Relaxed surfaces of TaTe4Cs3 (Pnma)

Miller indices refer to the conventional cell with roughly a = 10.8 Å, b = 12.6 Å, c = 10.8 Å. A slab's termination, or an adsorbate's site, needn't be the most stable one. Unless it was free, the lattice is the bulk crystal's, which may come from another functional.

A (110) slab (24 Cs, 8 Ta and 32 Te atoms), relaxed in r2SCAN+rVV10 with the first 28 atoms held:
64
Lattice="10.8235 0 0 0 16.5383 0 0 0 32.8705" pbc="T T F"
Cs 6.512 9.329 13.476
Te 10.321 12.329 13.639
Cs 2.216 6.046 13.691
Te 2.848 9.793 14.009
Ta 0.255 9.884 14.114
Cs 3.196 13.559 14.349
Cs 7.628 14.955 14.426
Ta 10.569 2.092 14.662
Te 7.975 2.182 14.766
Cs 8.608 5.93 15.084
Te 0.502 16.185 15.137
Cs 4.311 2.646 15.299
Te 4.91 6.463 16.401
Te 6.151 11.856 16.38
Te 0.739 3.683 16.49
Te 10.321 9.076 16.47
Cs 9.723 12.893 17.571
Te 5.914 15.893 17.734
Cs 3.196 9.61 17.786
Te 2.563 13.357 18.105
Ta 5.157 13.448 18.209
Cs 2.216 0.585 18.444
Cs 8.608 1.981 18.521
Ta 5.666 5.656 18.757
Te 8.26 5.747 18.861
Te 4.91 3.211 19.232
Cs 7.628 9.494 19.179
Cs 1.101 6.211 19.394
Te 6.216 4.484 8.313
Te 3.795 14.962 8.711
Cs 3.358 2.343 9.598
Cs 9.524 5.901 9.601
Te 6.351 8.492 9.66
Te 2.63 6.274 9.796
Ta 5.233 6.167 10.033
Te 7.966 15.262 10.007
Cs 2.899 10.088 10.163
Cs 8.658 11.482 10.21
Ta 5.471 14.839 10.672
Cs 7.605 2.272 11.075
Cs 0.887 15.544 11.367
Te 5.43 12.454 11.725
Te 10.119 8.348 12.242
Te 0.485 2.858 12.262
Te 5.824 5.332 12.45
Te 4.674 0.057 12.469
Te 0.412 10.208 20.421
Te 10.086 15.482 20.401
Te 4.707 7.191 20.628
Te 5.896 12.681 20.609
Te 0.019 3.085 21.145
Cs 6.298 16.534 21.504
Cs 2.193 13.268 21.795
Ta 0.059 0.701 22.198
Cs 3.246 4.057 22.661
Cs 8.311 5.451 22.707
Ta 10.645 9.373 22.838
Te 2.554 0.278 22.864
Te 8.041 9.265 23.074
Te 0.939 7.048 23.211
Cs 4.113 9.638 23.27
Cs 8.769 13.196 23.273
Te 9.207 0.578 24.159
Te 0.804 11.056 24.557

A (101) slab (24 Cs, 8 Ta and 32 Te atoms), relaxed in r2SCAN+rVV10:
64
Lattice="12.4749 0 0 0 15.331 0 0 0 32.2785" pbc="T T F"
Cs 9.356 9.587 8.416
Te 9.356 3.768 8.544
Te 7.164 13.596 9.455
Te 11.548 13.596 9.455
Te 7.224 6.995 10.22
Te 11.489 6.995 10.22
Ta 9.356 5.515 10.431
Cs 6.848 2.022 10.83
Cs 11.864 2.022 10.83
Cs 0.434 10.33 10.801
Cs 5.803 10.33 10.801
Ta 9.356 13.348 10.85
Cs 3.119 14.951 10.791
Te 3.119 3.358 11.607
Te 3.119 7.907 11.871
Te 9.356 10.983 11.993
Te 9.356 15.139 12.721
Te 9.356 4.307 12.788
Te 3.119 12.046 12.919
Cs 0.483 5.703 13.461
Cs 5.754 5.703 13.461
Ta 3.119 9.579 13.849
Ta 3.119 2.329 14.012
Te 0.964 0.888 14.311
Te 5.273 0.888 14.311
Cs 9.356 7.908 14.261
Cs 6.787 12.751 14.365
Cs 11.925 12.751 14.365
Te 0.936 9.254 15.227
Te 5.301 9.254 15.227
Cs 9.356 1.856 15.765
Te 3.119 4.238 15.777
Te 9.356 10.996 16.502
Cs 3.119 13.378 16.514
Te 7.173 5.98 17.052
Te 11.539 5.98 17.052
Cs 0.549 2.483 17.913
Cs 5.688 2.483 17.913
Cs 3.119 7.326 18.018
Te 7.202 14.346 17.967
Te 11.511 14.346 17.967
Ta 9.356 12.905 18.267
Ta 9.356 5.655 18.43
Cs 6.72 9.531 18.818
Cs 11.992 9.531 18.818
Te 9.356 3.188 19.359
Te 3.119 10.927 19.491
Te 3.119 0.095 19.558
Te 3.119 4.251 20.285
Te 9.356 7.327 20.407
Te 9.356 11.876 20.671
Ta 3.119 1.885 21.429
Cs 0.611 13.212 21.449
Cs 5.627 13.212 21.449
Cs 9.356 0.283 21.487
Cs 6.672 4.904 21.478
Cs 12.041 4.904 21.478
Ta 3.119 9.719 21.847
Te 0.986 8.239 22.058
Te 5.251 8.239 22.058
Te 0.926 1.638 22.824
Te 5.311 1.638 22.824
Te 3.119 11.466 23.735
Cs 3.119 5.647 23.862
